Relaxed crystal structures

CoVO3 (Cc), relaxed in r2SCAN+U:
{"group": "Cc", "cell": {"a": 8.788, "b": 4.979, "c": 5.38, "beta": 122.7}, "sites": [["Co", "4a", 0.287, 0.2512, 0.861], ["V", "4a", -0.0008, 0.249, -0.0027], ["O", "4a", 0.9215, 0.4483, 0.2078], ["O", "4a", 0.0462, 0.938, 0.2011], ["O", "4a", 0.2389, 0.375, 0.2007]]}

CrV2O5 (Cmc21), relaxed in r2SCAN+U:
{"group": "Cmc2_1", "cell": {"a": 3.794, "b": 9.638, "c": 9.626}, "sites": [["V", "4a", 0, 0.1908, 0.25], ["V", "4a", 0, 0.1385, 0.5555], ["Cr", "4a", 0, 0.1414, 0.9322], ["O", "4a", 0, 0.7557, 0.2467], ["O", "4a", 0, 0.045, 0.1095], ["O", "4a", 0, 0.0501, 0.3671], ["O", "4a", 0, 0.3038, 0.0648], ["O", "4a", 0, 0.3167, 0.4174]]}

FeVO3 (Cc), relaxed in r2SCAN+U:
{"group": "Cc", "cell": {"a": 8.902, "b": 5.042, "c": 5.364, "beta": 122.33}, "sites": [["Fe", "4a", 0.289, 0.2548, 0.867], ["V", "4a", 0.0039, 0.2485, 0.0055], ["O", "4a", 0.9227, 0.4591, 0.2034], ["O", "4a", 0.0472, 0.9428, 0.1941], ["O", "4a", 0.2407, 0.3785, 0.2067]]}
